Au4Hf2Se5S (Pm)

This crystal was built from Cu2HfS3 (P21/m; itself a constructed crystal) by replacing 83.3% of the S by Se in an ordered pattern, then replacing Cu by Au.

GPAW relaxed the cell in PBEsol, with GPAW's PBE PAW data sets, plane waves to 550 eV, Gaussian smearing of 0.02 eV. That geometry also served for the hybrid HSE06 (VASP) and TASK (VASP). A copy was also relaxed with the machine-learned potential PET-OMat-S.

Computing times, on virtual CPUs of a shared AMD EPYC server
Method | k-points | One run
PBEsol (GPAW) | 3×6×2 | 2.4 min on 2 CPUs
r2SCAN (VASP) | 3×6×2 | not given
TASK (VASP) | 3×6×2 | not given
HSE06 (VASP) | 2×3×1 | not given
HSEsol (VASP) | 2×3×1 | not given
PET-OMat-S | n/a | under 1 s on 1 CPU
One run is the wall time to compute the 12-atom cell from scratch, at fixed geometry with those k-points, plus any analysis of its bands, orbitals and charges, which differs between methods.

The formation energy's elemental references include the S8 molecule. Optical values are for the mean permittivity over polarisations, from direct transitions, broadened by 0.1 eV or more, and lack excitons, local fields and phonons. They have a k-mesh of their own, which can leave them a few per cent off. The onset of absorption is not the band gap. In tests on known crystals, it was typically 23% too low in PBEsol and 8% too low in r2SCAN. They have a k-mesh of their own (4×8×4), which can leave them a few per cent off. In tests on known crystals, the index and extinction at 193 nm were typically 0.1 off, and at times 0.6. A method whose gap is too narrow can find absorption in a crystal that is really transparent at that wavelength. TASK is a meta-GGA for band gaps, whose exchange depends strongly on the kinetic energy density, with LDA correlation.

Property | Method and value
Band gap (eV) | PBEsol gives 0.00, HSE06 gives 0.63, TASK gives 0.33
Formation energy (eV/atom) | PBEsol gives −0.553, PET-OMat-S gives −0.585
Volume per atom (Å³) | PBEsol gives 23.92, PET-OMat-S gives 25.91
Onset of strong absorption (10 per μm), in eV | TASK gives 1.97
Reflectance at 589 nm (%) | PBEsol gives 42.2, TASK gives 35.6
Refractive index at 589 nm | PBEsol gives 3.69, TASK gives 3.84
Extinction coefficient at 193 nm | PBEsol gives 1.69, TASK gives 1.41

It has no band gap in PBEsol.

At 0 K, PET-OMat-S finds no imaginary vibration in a supercell of 24 atoms.

The crystal is monoclinic (Pm). Its primitive cell in fractional coordinates:
a, b, c = 6.98, 3.689, 11.149 Å; α, β, γ = 90°, 91.35°, 90°
Se 0.2576 0.75 0.6179
Se 0.7409 0.25 0.3775
Se 0.2357 0.75 0.2244
Se 0.7668 0.25 0.7851
Se 0.1975 0.25 0.9494
S 0.8216 0.75 0.0623
Au 0.0556 0.75 0.416
Au 0.9216 0.25 0.5865
Au 0.5914 0.75 0.2171
Au 0.406 0.25 0.7663
Hf 0.0461 0.75 0.8048
Hf 0.9592 0.25 0.1928